Relaxed structures from a DFT study of these cases:
- the reaction O-H* + Hf(NEtMe)4 → O-Hf(NEtMe)3* + HNEtMe (Hf(NEtMe)4 = tetrakis(ethylmethylamido)hafnium) at a full inhibitor layer of (dimethylamino)trimethylsilane (bound by SiMe3(NMe2) + H* → SiC3H9* + C2H7N; 2.5 per nm²), less one molecule per cell, on amorphous HfO2 with 6.7 OH per nm²
- the reaction Hf(NEtMe)4 → HfC12H32N4(H)* (in which the surface's O-H bond parts, with what it took from the surface in brackets; Hf(NEtMe)4 = tetrakis(ethylmethylamido)hafnium) at a full inhibitor layer of (dimethylamino)trimethylsilane (bound by SiMe3(NMe2) + H* → SiC3H9* + C2H7N; 2.5 per nm²), less one molecule per cell, on amorphous HfO2 with 6.7 OH per nm²
- tetrakis(ethylmethylamido)hafnium adsorbed on a full inhibitor layer of (dimethylamino)trimethylsilane (bound by SiMe3(NMe2) + H* → SiC3H9* + C2H7N; 2.5 per nm²), less one molecule per cell, on amorphous HfO2 with 6.7 OH per nm²
- the reaction O-[C3H9Si]* + Hf(NEtMe)4 → O-Hf(NEtMe)3* + [C3H9Si]NEtMe (Hf(NEtMe)4 = tetrakis(ethylmethylamido)hafnium) at a full inhibitor layer of (dimethylamino)trimethylsilane (bound by SiMe3(NMe2) + H* → SiC3H9* + C2H7N; 2.5 per nm²), less one molecule per cell, on amorphous HfO2 with 6.7 OH per nm²
- the reaction O-[C3H9Si]* + Hf(NEtMe)4 → O-Hf(NEtMe)3* + [C3H9Si]NEtMe (Hf(NEtMe)4 = tetrakis(ethylmethylamido)hafnium) at a full inhibitor layer of (dimethylamino)trimethylsilane (bound by SiMe3(NMe2) + H* → SiC3H9* + C2H7N; 2.5 per nm²) on amorphous HfO2 with 6.7 OH per nm²
- the reaction Hf(NEtMe)4 → HfC12H32N4(H)* (in which the surface's O-H bond parts, with what it took from the surface in brackets; Hf(NEtMe)4 = tetrakis(ethylmethylamido)hafnium) at a full inhibitor layer of (dimethylamino)trimethylsilane (bound by SiMe3(NMe2) + H* → SiC3H9* + C2H7N; 2.5 per nm²) on amorphous HfO2 with 6.7 OH per nm²
- the reaction O-H* + Hf(NEtMe)4 → O-Hf(NEtMe)3* + HNEtMe (Hf(NEtMe)4 = tetrakis(ethylmethylamido)hafnium) at a full inhibitor layer of (dimethylamino)trimethylsilane (bound by SiMe3(NMe2) + H* → SiC3H9* + C2H7N; 2.5 per nm²) on amorphous HfO2 with 6.7 OH per nm²
- tetrakis(ethylmethylamido)hafnium adsorbed on a full inhibitor layer of (dimethylamino)trimethylsilane (bound by SiMe3(NMe2) + H* → SiC3H9* + C2H7N; 2.5 per nm²) on amorphous HfO2 with 6.7 OH per nm²

They can include metastable forms and reference structures, such as a clean host or a free molecule. Learned potentials proposed many of the starting structures, and made any amorphous part.

A slab (C6H30Hf28O63Si2), relaxed in r2SCAN+rVV10 with the first 49 atoms held:
129
Lattice="11.0452 0 0 -0.3012 10.8186 0 0 0 30" pbc="T T F"
H 3.936 6.808 6
O 4.147 7.473 6.655
H 0.503 1.544 7.021
H 2.618 3.776 7.005
O 1.034 0.885 7.479
O 1.971 3.436 7.627
H 6.892 8.544 7.691
O 1.544 9.102 7.87
O 9.528 8.735 8.066
Hf 3.057 7.979 8.209
H 4.377 10.627 8.22
O 2.018 6.307 8.3
O 4.565 9.685 8.312
O 6.901 8.257 8.61
Hf -0.088 9.996 8.559
O 10.165 4.413 8.75
Hf 2.333 1.742 8.914
O 4.261 1.958 8.916
Hf 1.026 4.792 8.981
H 6.879 6.044 8.958
O 9.872 0.572 9.287
O 6.962 5.309 9.578
O 7.571 2.533 9.751
Hf 8.725 8.243 9.782
O 1.72 0.124 9.932
Hf 5.617 9.168 10.042
O 1.548 3.061 10.13
Hf 8.717 4.309 10.109
O 3.958 7.954 10.117
Hf 5.618 2.347 10.356
O 9.403 6.454 10.389
O 10.53 9.066 10.431
O 5.564 0.263 10.567
Hf 8.797 1.012 10.78
O 7.66 9.826 10.836
O 0.983 5.385 10.872
O 5.046 4.194 10.951
O 6.887 7.56 10.973
O 9.74 2.813 11.216
Hf 6.206 5.764 11.69
O 1.466 8.172 11.661
Hf 0.733 10.249 11.7
Hf -0.152 6.857 11.828
Hf 0.517 3.438 11.92
O 7.726 4.499 11.956
O 4.279 2.079 12.061
O 6.846 1.814 12.203
Hf 3.387 7.977 12.179
O 5.192 9.052 12.168
O 9.966 0.175 12.262
O 0.995 1.491 12.348
O 4.181 6.12 12.35
Hf 5.163 0.299 12.631
O 10.289 5.043 12.597
O 2.787 10.186 12.551
Hf 7.386 8.702 12.741
Hf 4.046 3.958 12.822
O 9.407 8.103 12.79
O 2.079 3.982 13.153
O 6.751 6.894 13.472
O 6.706 10.469 13.477
Hf 7.489 3.148 13.593
O 5.809 4.307 13.621
O 0.446 9.912 13.731
O 0.378 6.885 13.919
Hf 10.789 1.071 13.993
O -0.058 3.163 14.212
O 3.001 8.109 14.238
O 8.864 1.746 14.275
O 4.469 0.06 14.53
Hf 10.229 5.162 14.581
Hf 10.147 8.611 14.749
O 8.287 4.708 14.825
O 7.944 8.775 14.836
Hf 2.25 10.082 14.754
O 3.883 2.802 14.921
O 6.546 1.89 15.038
H 5.789 4.891 14.976
Hf 7.902 0.15 15.138
O 1.562 1.234 15.079
Hf 1.873 3.341 15.119
O 3.215 5.222 15.12
Hf 7.431 6.709 15.371
Hf 1.908 6.818 15.369
O 9.622 10.533 15.397
O 9.465 6.851 15.625
O 0.756 5.05 15.811
O 5.875 5.344 15.896
O 0.988 8.634 15.867
Hf 4.872 1.41 15.97
O 3.097 10.754 16.694
O 6.216 10.8 16.695
Hf 4.178 4.821 16.897
O 6.657 7.703 16.943
H 6.089 9.886 17.004
H 10.451 2.857 17.213
O 2.494 3.497 17.185
O 2.958 6.604 17.18
H 2.776 0.027 17.42
H 0.254 1.323 17.447
O 5.083 2.908 17.47
H 6.087 7.19 17.526
C 0.002 2.274 17.923
H 5.871 3.025 18.008
H 2.999 7.142 17.974
Si 1.511 3.219 18.498
H 0.437 5.44 18.539
O 4.889 5.475 18.638
H 10.399 2.058 18.778
H 4.454 8.492 19.145
H 2.775 1.238 19.345
C 0.993 4.838 19.261
H 7.336 7.25 19.476
H 1.858 5.418 19.589
C 2.49 2.22 19.733
H 3.413 2.745 19.991
Si 5.126 6.262 20.05
H 3.099 7.74 20.015
C 4.184 7.888 20.017
H 0.357 4.67 20.134
H 7.522 5.681 20.261
C 6.946 6.61 20.271
H 1.924 2.061 20.654
H 4.412 8.487 20.903
H 7.138 7.106 21.226
H 3.447 4.994 21.387
H 5.049 4.268 21.522
C 4.512 5.219 21.473
H 4.666 5.732 22.426

A slab (C18H62Hf29N4O63Si2), relaxed in r2SCAN+rVV10 with the first 49 atoms held:
178
Lattice="11.0452 0 0 -0.3012 10.8186 0 0 0 32.5" pbc="T T F"
H 3.936 6.808 6
O 4.147 7.473 6.655
H 0.503 1.544 7.021
H 2.618 3.776 7.005
O 1.034 0.885 7.479
O 1.971 3.436 7.627
H 6.892 8.544 7.691
O 1.544 9.102 7.869
O 9.528 8.735 8.066
Hf 3.057 7.979 8.209
H 4.377 10.627 8.22
O 2.018 6.307 8.3
O 4.565 9.685 8.312
O 6.901 8.257 8.61
Hf -0.088 9.996 8.559
O 10.165 4.413 8.75
Hf 2.333 1.742 8.914
O 4.261 1.958 8.916
Hf 1.026 4.792 8.981
H 6.879 6.044 8.958
O 9.872 0.572 9.287
O 6.962 5.309 9.578
O 7.571 2.533 9.751
Hf 8.725 8.243 9.782
O 1.72 0.124 9.932
Hf 5.617 9.168 10.042
O 1.548 3.061 10.13
Hf 8.717 4.309 10.109
O 3.958 7.954 10.117
Hf 5.618 2.347 10.356
O 9.403 6.454 10.389
O 10.53 9.066 10.431
O 5.564 0.263 10.567
Hf 8.797 1.012 10.78
O 7.66 9.826 10.836
O 0.983 5.385 10.872
O 5.046 4.194 10.951
O 6.887 7.56 10.973
O 9.74 2.813 11.216
Hf 6.206 5.764 11.69
O 1.466 8.172 11.661
Hf 0.733 10.249 11.7
Hf -0.152 6.857 11.828
Hf 0.517 3.438 11.92
O 7.726 4.499 11.956
O 4.279 2.079 12.061
O 6.846 1.814 12.203
Hf 3.387 7.977 12.179
O 5.192 9.052 12.168
O 9.974 0.169 12.259
O 1.003 1.491 12.348
O 4.182 6.127 12.356
Hf 5.143 0.297 12.649
O 10.286 5.046 12.594
O 2.792 10.188 12.56
Hf 7.391 8.713 12.73
Hf 4.043 3.947 12.826
O 9.412 8.1 12.798
O 2.072 4.016 13.134
O 6.751 6.904 13.455
O 6.71 10.476 13.466
Hf 7.49 3.152 13.586
O 5.813 4.324 13.607
O 0.461 9.908 13.737
O 0.383 6.884 13.93
Hf 10.798 1.067 13.989
O -0.052 3.165 14.201
O 8.878 1.755 14.265
O 3.006 8.101 14.253
O 4.481 0.067 14.552
Hf 10.227 5.172 14.576
O 3.87 2.783 14.842
O 8.281 4.727 14.822
Hf 10.163 8.612 14.754
O 7.941 8.778 14.835
Hf 2.28 10.105 14.762
H 5.743 4.942 14.926
Hf 7.899 0.168 15.122
O 1.565 1.224 15.074
O 6.579 1.921 15.053
Hf 1.878 3.346 15.096
O 3.206 5.172 15.157
Hf 7.422 6.729 15.337
Hf 1.924 6.8 15.389
O 9.621 10.533 15.396
O 9.458 6.859 15.644
O 0.738 5.049 15.813
O 5.824 5.404 15.846
O 0.996 8.622 15.893
Hf 4.897 1.507 16.026
O 3.4 0.014 16.731
O 6.231 10.803 16.689
H 10.392 2.549 16.936
Hf 4.22 4.722 16.924
O 6.595 7.691 16.924
H 6.067 9.873 16.924
O 2.405 3.455 17.18
O 2.901 6.492 17.242
H 0.267 1.084 17.272
H 8.102 3.176 17.342
H 7.295 4.716 17.253
H 2.717 0.244 17.368
O 5.027 2.939 17.434
H 5.913 7.166 17.362
C 10.981 2.032 17.701
C 7.917 4.101 17.894
H 3.021 7.086 17.982
H 8.865 4.594 18.109
H 8.452 6.762 18.228
H 9.851 8.764 18.193
Si 1.342 3.061 18.369
H 0.134 5.189 18.352
H 2.892 9.016 18.373
H 10.301 1.801 18.527
H 8.086 1.284 18.566
O 5.018 5.603 18.62
H 8.18 9.173 18.595
H 6.347 3.332 18.828
H 5.939 8.674 18.835
C 9.071 8.658 18.953
C 0.649 4.618 19.128
H 5.388 10.317 19.111
N 7.192 3.837 19.157
C 8.801 7.174 19.173
H 3.229 1.756 19.325
H 9.755 6.677 19.412
H 1.999 7.895 19.425
C 2.616 8.795 19.409
H 1.444 5.255 19.517
C 7.831 1.472 19.61
C 5.621 9.372 19.611
H 6.792 1.17 19.745
C 2.224 2.021 19.668
H 1.956 9.611 19.719
H 1.67 1.1 19.87
H 9.039 3.246 19.929
H -0.048 4.41 19.946
H 9.434 9.156 19.857
C 7.997 2.924 20.007
H 8.454 0.822 20.229
Hf 6.152 5.669 20.16
H 3.003 6.142 20.242
N 7.837 6.821 20.219
H 6.473 9.542 20.271
Si 4.121 8.825 20.526
H 2.322 2.553 20.617
H 4.373 3.388 20.736
H 7.696 3.057 21.043
C 3.27 6.306 21.285
N 4.464 7.197 21.28
H 3.859 0.209 21.355
H 5.566 2.332 21.471
C 8.309 7.244 21.524
C 4.978 3.254 21.64
H 8.321 8.338 21.634
H 3.591 5.342 21.682
H 9.333 6.885 21.718
N 5.873 4.397 21.773
H 1.71 7.765 21.757
H 1.241 6.078 21.923
C 3.782 10.088 21.871
C 2.061 6.783 22.079
H 7.672 6.86 22.326
H 2.919 9.849 22.498
H 4.639 10.271 22.522
H 3.394 2.166 22.634
H 5.853 8.014 22.649
C 4.961 7.388 22.663
C 4.064 3.002 22.839
C 6.714 4.28 22.949
H 7.579 4.943 22.884
H 7.106 3.257 23.063
H 3.455 3.877 23.081
H 5.214 6.418 23.093
H 2.261 6.823 23.15
H 4.225 7.876 23.307
H 4.643 2.744 23.728
H 6.188 4.517 23.886

A slab (C12H45Hf29N3O63Si), relaxed in r2SCAN+rVV10 with the first 49 atoms held:
153
Lattice="11.0452 0 0 -0.3012 10.8186 0 0 0 32.5" pbc="T T F"
H 3.936 6.808 6
O 4.147 7.473 6.655
H 0.503 1.544 7.021
H 2.618 3.776 7.005
O 1.034 0.885 7.479
O 1.971 3.436 7.627
H 6.892 8.544 7.691
O 1.544 9.102 7.869
O 9.528 8.735 8.066
Hf 3.057 7.979 8.209
H 4.377 10.627 8.22
O 2.018 6.307 8.3
O 4.565 9.685 8.312
O 6.901 8.257 8.61
Hf -0.088 9.996 8.559
O 10.165 4.413 8.75
Hf 2.333 1.742 8.914
O 4.261 1.958 8.916
Hf 1.026 4.792 8.981
H 6.879 6.044 8.958
O 9.872 0.572 9.287
O 6.962 5.309 9.578
O 7.571 2.533 9.751
Hf 8.725 8.243 9.782
O 1.72 0.124 9.932
Hf 5.617 9.168 10.042
O 1.548 3.061 10.13
Hf 8.717 4.309 10.109
O 3.958 7.954 10.117
Hf 5.618 2.347 10.356
O 9.403 6.454 10.389
O 10.53 9.066 10.431
O 5.564 0.263 10.567
Hf 8.797 1.012 10.78
O 7.66 9.826 10.836
O 0.983 5.385 10.872
O 5.046 4.194 10.951
O 6.887 7.56 10.973
O 9.74 2.813 11.216
Hf 6.206 5.764 11.69
O 1.466 8.172 11.661
Hf 0.733 10.249 11.7
Hf -0.152 6.857 11.828
Hf 0.517 3.438 11.92
O 7.726 4.499 11.956
O 4.279 2.079 12.061
O 6.846 1.814 12.203
Hf 3.387 7.977 12.179
O 5.192 9.052 12.168
O 9.963 0.172 12.267
O 0.996 1.489 12.35
O 4.184 6.124 12.357
Hf 5.152 0.3 12.642
O 10.288 5.045 12.594
O 2.787 10.184 12.555
Hf 7.392 8.711 12.732
Hf 4.047 3.95 12.834
O 9.412 8.099 12.795
O 2.073 4.005 13.14
O 6.749 6.905 13.463
O 6.709 10.474 13.47
Hf 7.489 3.152 13.586
O 5.814 4.321 13.63
O 0.453 9.909 13.736
O 0.383 6.882 13.932
Hf 10.79 1.065 13.993
O -0.059 3.163 14.204
O 8.872 1.755 14.288
O 2.998 8.1 14.252
O 4.476 0.066 14.536
Hf 10.232 5.17 14.576
O 3.866 2.789 14.843
O 8.287 4.724 14.815
Hf 10.161 8.615 14.755
O 7.949 8.782 14.829
Hf 2.277 10.091 14.754
O 6.564 1.905 15.039
H 5.801 4.911 14.991
Hf 7.896 0.159 15.131
O 1.556 1.229 15.079
Hf 1.867 3.333 15.098
O 3.209 5.19 15.142
Hf 7.425 6.735 15.35
Hf 1.913 6.808 15.397
O 9.619 10.535 15.406
O 9.458 6.855 15.639
O 0.743 5.04 15.822
O 5.876 5.376 15.91
O 0.987 8.625 15.887
Hf 4.883 1.482 16.004
O 6.544 0.008 16.722
O 3.112 10.778 16.7
Hf 4.191 4.721 16.888
O 6.644 7.742 16.92
H 8.4 3.264 16.984
H 6.092 9.902 16.987
O 2.453 3.418 17.165
O 2.922 6.523 17.228
H 10.612 2.255 17.331
H 2.771 0.058 17.408
O 5.078 2.94 17.39
H 0.6 0.859 17.526
H 5.993 7.289 17.466
H 7.989 4.869 17.561
C 8.301 3.872 17.887
C 0.26 1.769 18.025
H 2.981 7.029 18.039
H 6.439 3.048 18.196
H 9.622 6.831 18.218
H 9.265 3.959 18.391
Si 1.659 2.906 18.513
H 8.208 1.42 18.648
H 0.385 4.994 18.688
O 4.861 5.485 18.69
N 7.293 3.302 18.805
H 10.732 1.477 18.91
H 9.556 8.326 19.143
H 3.204 1.064 19.223
C 9.782 7.261 19.209
H 7.337 8.635 19.197
H 5.882 1.039 19.428
C 7.779 2.053 19.434
C 0.993 4.414 19.387
H 10.839 7.161 19.463
C 2.832 1.998 19.65
H 1.808 5.066 19.716
Hf 6.319 5.045 19.788
H 3.71 2.612 19.865
N 7.485 6.677 20.018
H 5.886 8.035 19.989
C 6.979 8.038 20.043
C 6.664 1.311 20.139
H 8.59 2.31 20.125
H 0.389 4.162 20.264
H 9.193 5.515 20.318
C 8.914 6.581 20.265
H 7.052 0.394 20.583
H 2.34 1.759 20.598
H 6.221 1.923 20.928
H 7.264 8.54 20.98
H 3.624 4.465 21.247
H 9.151 7.004 21.257
N 5.659 4.536 21.637
C 4.289 4.412 22.113
H 4.26 2.252 22.299
H 7.626 4.854 22.319
C 6.634 4.604 22.713
H 4.043 5.276 22.752
C 4.004 3.132 22.892
H 2.942 3.075 23.141
H 6.734 3.653 23.25
H 6.375 5.381 23.447
H 4.564 3.094 23.827

A molecule (C6H17NSi), relaxed in r2SCAN+rVV10:
25
C6H17NSi
Si 0.217 0.856 -0.501
C -1.587 1.217 -0.86
H -2.135 1.448 0.056
H -1.692 2.067 -1.539
H -2.08 0.363 -1.332
C 1.081 0.612 -2.147
H 2.153 0.457 -2.008
H 0.947 1.482 -2.795
H 0.69 -0.255 -2.685
C 0.983 2.31 0.388
H 0.512 2.496 1.355
H 0.855 3.211 -0.217
H 2.054 2.178 0.552
C -1.461 -2.225 0.84
C -0.228 -1.801 0.045
N 0.366 -0.551 0.486
C 1.016 -0.623 1.775
H -1.22 -2.387 1.891
H -2.235 -1.457 0.784
H -1.87 -3.158 0.447
H -0.503 -1.705 -1.01
H 0.526 -2.601 0.091
H 1.554 0.3 1.984
H 0.312 -0.786 2.602
H 1.745 -1.445 1.799
